Relaxed surfaces of SbGeAsO7 (P-1)

Miller indices refer to the conventional cell with roughly a = 5.0 Å, b = 7.2 Å, c = 8.1 Å, alpha = 90.7°, beta = 92.5°, gamma = 104.6°. A slab's termination, or an adsorbate's site, needn't be the most stable one. Unless it was free, the lattice is the bulk crystal's, which may come from another functional.

A (-112) slab (8 As, 8 Ge, 56 O and 8 Sb atoms), relaxed in r2SCAN+rVV10:
80
Lattice="7.6016 0 0 3.7306 12.0847 0 0 0 26.5268" pbc="T T F"
O 2.04 3.109 7.06
O 9.795 8.718 7.414
O 5.595 4.455 7.496
O 5.618 7.568 8.069
O 7.355 9.962 8.131
As 2.442 2.4 8.438
O 6.96 1.778 8.5
As 9.048 9.658 8.471
O 9.651 11.342 8.542
Ge 5.656 2.958 8.611
O 4.576 10.283 8.625
O 1.863 0.748 8.665
O 4.149 2.044 8.657
Ge 5.933 9.168 8.843
Sb 5.828 5.812 8.884
Sb 3.819 12.059 8.899
O 7.5 6.296 9.703
O 2.003 3.341 9.817
O 5.948 4.075 9.93
O 9.086 9.116 10.103
O 4.376 6.254 10.166
O 6.226 8.827 10.527
O 3.853 12.077 10.84
O 7.495 11.238 11.093
O 5.456 1.393 11.424
Ge 7.673 6.095 11.44
Sb 7.79 9.388 11.57
As 4.534 5.588 11.737
O 2.641 1.479 11.822
O 7.77 2.639 11.828
Sb 2.061 3.291 11.778
O 3.915 4.029 11.844
As 7.056 1.124 11.935
O 9.01 5.096 11.869
Ge 4.042 0.512 12.126
O 6.166 5.485 12.186
O 8.019 7.577 12.25
O 3.837 6.752 12.733
O 9.29 9.897 12.73
O 6.436 9.673 13.104
O 7.158 0.379 13.423
O 4.304 0.156 13.796
O 2.156 3.3 13.794
O 5.575 2.475 14.277
O 7.428 4.568 14.34
Ge 9.552 9.54 14.4
As 6.538 8.928 14.592
O 4.584 4.956 14.658
O 2.078 6.024 14.683
Sb 3.931 6.762 14.749
O 5.824 7.414 14.698
O 3.351 8.573 14.705
As 1.459 4.464 14.789
Sb 5.805 0.665 14.957
Ge 5.921 3.957 15.087
O 8.138 8.66 15.103
O 9.83 10.899 15.434
O 5.871 10.06 15.687
O 7.369 1.225 16
O 4.508 0.936 16.424
O 1.616 3.799 16.361
O 7.647 5.977 16.596
O 3.99 6.712 16.71
O 6.094 3.756 16.824
Sb 7.766 4.24 17.643
Sb 5.905 10.078 17.628
Ge 7.661 0.885 17.683
Ge 7.938 7.094 17.916
O 9.446 8.009 17.87
O 4.13 9.304 17.862
O 5.148 11.854 17.902
O 6.635 8.275 18.027
O 7.674 10.795 17.985
As 4.546 0.394 18.056
As 3.55 7.652 18.089
O 6.24 0.09 18.396
O 7.976 2.485 18.458
O 8 5.597 19.031
O 3.799 1.335 19.113
O 3.953 6.944 19.466

A (-112) slab (8 As, 8 Ge, 56 O and 8 Sb atoms), relaxed in r2SCAN+rVV10 with the first 35 atoms held:
80
Lattice="7.6016 0 0 3.7306 12.0847 0 0 0 26.1164" pbc="T T F"
O 4.066 5.641 10.715
O 5.517 7.888 11.183
Ge 5.554 2.758 11.412
O 7.192 10.171 11.402
O 1.857 0.688 11.692
As 2.523 2.238 11.717
Sb 0 0 11.762
O 6.966 1.809 11.75
Sb 5.666 6.042 11.762
As 8.809 9.847 11.808
O 4.366 10.276 11.774
O 9.475 11.397 11.833
O 4.141 1.914 12.122
Ge 5.778 9.326 12.112
O 5.816 4.197 12.341
O 1.858 3.31 12.836
O 7.266 6.444 12.809
O 4.409 6.39 13.314
O 8.92 9.046 13.28
O 0.14 0.041 13.758
O 6.063 8.991 13.785
O 7.514 11.239 14.253
O 5.459 1.437 14.472
Ge 7.552 6.109 14.482
O 2.633 1.542 14.844
Sb 1.998 3.351 14.832
O 3.855 4.038 14.762
O 8.963 5.16 14.821
As 4.521 5.588 14.787
Sb 7.664 9.393 14.832
As 7.076 1.113 14.878
O 7.742 2.663 14.903
Ge 4.045 0.592 15.182
O 6.138 5.264 15.192
O 7.813 7.548 15.411
O 3.642 0.424 6.897
O 3.271 1.812 7.047
O 3.863 11.886 7.046
O 7.672 5.319 7.574
O 3.515 4.417 8.131
O 5.284 6.69 8.274
As 4.103 11.113 8.428
Ge 7.25 11.56 8.432
O 3.498 9.463 8.519
O 8.609 10.46 8.477
As 6.947 6.285 8.626
O 2.48 6.933 8.616
O 7.56 7.964 8.65
Sb 3.714 2.629 8.793
Sb 9.346 8.686 8.82
O 5.77 10.68 8.785
Ge 3.868 5.929 8.999
O 3.774 0.801 9.547
O 5.361 3.035 9.698
O 11.182 12.025 9.791
O 2.379 3.025 10.217
O 6.923 5.709 10.242
O 9.508 8.741 10.749
O 3.833 6.661 15.891
O 9.223 9.882 15.955
O 6.376 9.695 16.348
O 7.222 0.36 16.399
O 5.701 2.608 16.774
O 2.112 3.395 16.804
O 4.195 0.337 16.909
Ge 9.457 9.584 17.661
Sb 5.843 0.852 17.756
Sb 3.957 6.711 17.828
O 5.741 7.464 17.995
O 3.205 8.501 17.997
As 6.35 9.159 17.974
Ge 6.056 3.721 18.084
O 7.58 4.564 18.094
O 2.247 5.899 18.172
As 1.729 4.139 18.331
O 4.746 4.899 18.256
O 8.021 8.827 18.377
O 9.779 11.16 18.503
O 5.599 10.132 19.005
O 6.107 2.169 19.179

A (001) slab (8 As, 8 Ge, 56 O and 8 Sb atoms), relaxed in r2SCAN+rVV10:
80
Lattice="7.2152 0 0 2.6221 9.5761 0 0 0 30.6076" pbc="T T F"
Sb 5.429 7.209 7.12
O 4.782 8.915 7.843
O 6.227 2.656 7.931
O 4.374 5.822 7.975
O 7.172 7.309 8.159
O 2.833 3.166 8.392
O 3.603 1.933 8.627
Ge 2.625 0.489 9.082
Ge 3.695 4.624 9.086
As 6.266 3.04 9.494
As 7.514 7.927 9.707
O 9.02 8.681 9.709
O 7.649 3.994 9.822
O 1.276 1.006 10.008
O 2.566 5.616 9.976
O 5.003 4.075 10.103
O 6.363 9.113 10.111
O 6.019 1.81 10.683
O 7.29 6.681 10.809
Sb 7.133 0.307 11.199
Sb 8.417 5.072 11.248
O 3.703 8.329 11.648
O 2.372 3.534 11.742
O 3.426 1.19 12.249
O 4.751 5.974 12.235
O 8.428 9.213 12.417
O 7.161 4.471 12.557
O 2.028 6.239 12.642
O 0.7 1.398 12.683
As 3.511 7.03 12.721
As 2.174 2.215 12.773
Ge 4.437 0.189 13.339
Ge 5.724 4.979 13.372
O 4.873 3.497 13.644
O 6.174 8.305 13.629
O 3.652 7.455 14.34
O 2.341 2.6 14.399
O 4.764 1.051 14.803
O 6.026 5.863 14.826
Sb 4.134 2.834 15.309
Sb 5.425 7.66 15.299
O 3.533 4.63 15.781
O 4.795 9.442 15.805
O 7.218 7.893 16.209
O 5.908 3.038 16.267
O 3.386 2.188 16.979
O 4.686 6.997 16.963
Ge 3.835 5.514 17.236
Ge 2.5 0.728 17.269
As 7.385 8.278 17.835
As 6.048 3.463 17.887
O 8.859 9.095 17.925
O 7.531 4.254 17.966
O 2.398 6.022 18.051
O 1.131 1.28 18.19
O 4.809 4.52 18.373
O 6.133 9.303 18.359
O 7.187 6.96 18.865
O 5.856 2.164 18.959
Sb 7.019 0.61 19.409
Sb 8.358 5.422 19.359
O 2.269 3.812 19.799
O 3.54 8.683 19.925
O 3.196 1.381 20.497
O 4.557 6.418 20.504
O 6.993 4.877 20.632
O 8.283 9.488 20.6
O 1.911 6.5 20.785
O 0.539 1.813 20.899
As 2.045 2.566 20.9
As 3.293 7.453 21.114
Ge 4.312 0.428 21.526
Ge 5.864 5.87 21.522
O 5.956 8.56 21.981
O 6.726 7.327 22.215
O 2.388 3.184 22.448
O 5.185 4.672 22.633
O 3.332 7.837 22.676
O 4.778 1.578 22.765
Sb 4.13 3.284 23.488

A (011) slab (4 As, 4 Ge, 28 O and 4 Sb atoms), relaxed in r2SCAN+rVV10 with the first 14 atoms held:
40
Lattice="4.9643 0 0 -1.6351 10.8385 0 0 0 24.0524" pbc="T T F"
Ge 1.967 1.623 9.966
O 0.316 2.128 10.109
O -0.165 8.348 10.676
O 2.321 9.762 10.886
O 3.764 4.153 11.266
O 2.667 1.612 11.618
As -1.314 9.082 11.671
As 3.35 2.967 12.382
O -0.63 10.437 12.435
O 3.236 7.896 12.787
O -0.285 2.286 13.166
O 2.202 3.7 13.376
O 1.72 9.92 13.943
Ge 0.069 10.426 14.086
O 1.02 5.168 7.442
As 3.209 8.215 7.493
O 0.537 3.801 7.684
O -0.128 8.46 7.981
O 2.418 9.691 8.035
O 3.621 5.412 8.844
Ge 1.918 5.622 8.931
O 2.928 2.689 8.974
O 2.124 7.445 9.038
Sb -0.451 3.785 9.429
Sb 1.084 9.181 9.379
O 0.165 10.835 9.418
O 1.028 4.886 10.2
O 1.008 7.162 13.852
O 1.872 1.214 14.634
Sb 2.488 8.263 14.623
Sb 0.952 2.867 14.673
O -0.088 4.603 15.014
Ge 0.118 6.426 15.121
O -0.892 9.359 15.079
O 3.379 6.637 15.208
O 4.583 2.357 16.017
O 2.164 3.589 16.071
O 1.499 8.248 16.368
As 3.792 3.834 16.56
O 1.016 6.881 16.61

A (010) slab (8 As, 8 Ge, 56 O and 8 Sb atoms), relaxed in r2SCAN+rVV10:
80
Lattice="8.1701 0 0 -0.3285 9.9232 0 0 0 28.195" pbc="T T F"
Sb 8.098 0.044 7.169
O 6.671 1.308 7.558
O 1.383 0.872 8.091
O 7.42 6.257 8.144
O 7.769 3.726 8.343
O 0.679 6.519 8.266
As 6.703 2.593 8.744
O 5.007 2.897 8.836
O 7.398 8.941 8.839
O 4.967 7.535 9.015
As 6.643 7.488 9.17
O 3.187 4.972 9.357
O 3.332 9.871 9.5
Ge 2.182 0.855 9.636
Ge 1.744 5.894 9.636
O 2.397 2.513 10.053
O 2.239 7.495 10.121
O 7.161 1.79 10.208
Sb 4.013 3.516 10.44
Sb 3.888 8.38 10.63
O 7.07 6.998 10.717
O 1.12 0.133 10.905
O 5.627 4.52 10.918
O 0.772 5.134 10.917
O 5.51 9.34 11.067
Ge 6.094 1.104 11.44
O 4.634 2.027 11.565
Ge 5.903 6.035 11.7
O 4.416 6.913 11.793
O 3.099 4.18 12.14
As 1.456 4.464 12.331
O 2.99 9.117 12.282
As 1.345 9.431 12.388
O 0.486 3.099 12.505
O 0.407 8.056 12.634
O 6.979 0.967 12.943
O 6.817 5.824 13.155
O 1.535 0.665 13.604
O 1.383 5.585 13.592
Sb 0.049 1.923 14.042
Sb -0.049 6.857 14.153
O 6.787 3.196 14.603
O 6.635 8.115 14.591
O 1.353 2.956 15.04
O 1.191 7.813 15.252
O 7.762 0.724 15.561
O 7.684 5.681 15.69
As 6.496 9.272 15.807
As 6.713 4.316 15.864
O 4.851 9.586 15.913
O 5.071 4.6 16.055
O 3.753 1.867 16.402
Ge 2.267 2.745 16.495
O 3.535 6.753 16.63
Ge 2.075 7.676 16.755
O 2.331 9.363 17.128
O 7.397 3.646 17.278
O 2.543 4.26 17.277
O 7.049 8.647 17.29
O 1.099 1.782 17.478
Sb 4.282 0.4 17.565
Sb 4.157 5.264 17.755
O 1.009 6.99 17.987
O 5.93 1.285 18.074
O 5.773 6.267 18.142
Ge 6.426 2.886 18.559
Ge 5.988 7.925 18.559
O 4.509 8.833 18.695
O 4.982 3.808 18.838
As 1.527 1.292 19.025
O 3.203 1.245 19.18
O 3.162 5.883 19.359
O 0.443 9.762 19.356
As 1.466 6.187 19.451
O 7.491 2.261 19.929
O 0.4 5.055 19.852
O 0.75 2.523 20.051
O 6.786 7.908 20.104
O 1.499 7.472 20.637
Sb 0.072 8.737 21.026

A (-112) slab (12 As, 12 Ge, 84 O and 12 Sb atoms), relaxed in r2SCAN+rVV10 with the first 42 atoms held:
120
Lattice="7.6016 0 0 3.7306 12.0847 0 0 0 32.6671" pbc="T T F"
O 7.187 0.312 13.247
O 6.407 9.741 13.28
O 2.137 3.392 13.724
O 4.33 0.257 13.751
O 5.781 2.505 14.22
O 7.456 4.788 14.438
Ge 9.549 9.46 14.448
O 5.852 7.389 14.728
Sb 5.931 0.659 14.798
As 1.472 4.464 14.844
O 4.631 4.893 14.81
Sb 3.995 6.702 14.798
O 3.359 8.511 14.787
As 6.518 8.939 14.753
O 2.138 6.014 14.869
Ge 6.043 3.943 15.149
O 8.136 8.615 15.159
O 9.811 10.899 15.377
O 7.531 1.061 15.846
O 5.853 10.011 15.873
O 1.583 3.663 16.317
O 4.674 1.007 16.35
O 6.328 3.608 16.821
O 4.135 6.743 16.794
O 7.779 5.856 17.29
Ge 7.816 0.726 17.519
O 9.454 8.139 17.508
As 4.785 0.205 17.823
O 7.85 10.74 17.798
Sb 7.928 4.01 17.869
As 3.47 7.815 17.914
O 6.629 8.243 17.88
O 4.136 9.365 17.939
Sb 5.993 10.053 17.869
O 5.357 11.862 17.857
Ge 8.04 7.294 18.219
O 10.133 11.966 18.229
O 8.078 2.165 18.448
O 4.12 1.277 18.943
O 1.927 4.412 18.916
O 6.672 4.358 19.421
O 3.581 7.013 19.387
O 2.022 3.228 7.006
O 5.538 4.526 7.46
O 9.767 8.69 7.537
O 5.57 7.616 8.1
O 7.323 9.974 8.179
O 6.899 1.806 8.377
As 2.395 2.46 8.36
O 1.817 0.797 8.497
Ge 5.613 3.003 8.536
O 4.098 2.1 8.603
As 9.004 9.657 8.559
O 4.55 10.321 8.591
O 9.606 11.35 8.57
Sb 0.053 0.012 8.789
Sb 5.795 5.851 8.877
Ge 5.891 9.207 8.893
O 7.447 6.357 9.718
O 1.924 3.346 9.765
O 5.942 4.089 9.874
O 4.368 6.274 10.196
O 8.997 9.143 10.196
O 6.135 8.888 10.593
O 0.17 0.1 10.716
O 7.432 11.251 11.141
O 5.44 1.41 11.331
Ge 7.636 6.123 11.448
Sb 2.027 3.34 11.726
As 4.534 5.559 11.74
Sb 7.694 9.413 11.678
As 7.051 1.17 11.819
O 2.61 1.527 11.783
O 7.733 2.701 11.817
O 3.903 4.004 11.783
O 9.022 5.161 11.8
Ge 4.019 0.575 12.085
O 6.163 5.413 12.184
O 7.899 7.585 12.313
O 3.838 6.67 12.796
O 9.252 9.851 12.789
O 8.337 6.903 19.878
O 6.15 10.085 19.871
O 9.69 9.169 20.354
O 3.825 11.341 20.483
Ge 2.239 4.095 20.582
As 6.808 3.499 20.848
O 2.355 0.665 20.884
Sb 4.231 1.329 20.941
O 6.126 1.968 20.851
O 3.647 3.142 20.884
As 5.454 11.195 20.927
O 8.568 11.593 20.868
Sb 2.294 7.341 20.989
Ge 9.953 10.632 21.219
O 8.419 3.259 21.337
O 2.556 5.503 21.526
O 6.087 4.57 21.952
O 3.853 7.866 22.074
O 8.593 7.611 22.471
O 5.62 10.48 22.472
O 0.315 0.58 22.793
O 4.333 1.323 22.902
O 10.143 10.397 22.949
Ge 4.097 7.548 23.774
Sb 4.192 10.903 23.79
Sb 6.205 4.657 23.878
Ge 0.644 1.666 24.131
O 2.159 2.569 24.064
O 7.983 5.404 24.097
O 5.438 6.433 24.076
As 8.586 7.097 24.108
O 4.44 3.872 24.17
As 3.862 2.209 24.307
O 6.96 2.863 24.291
O 2.665 6.78 24.488
O 4.418 9.138 24.567
O 7.822 8.064 25.131
O 0.72 0.144 25.207
O 4.235 1.442 25.661
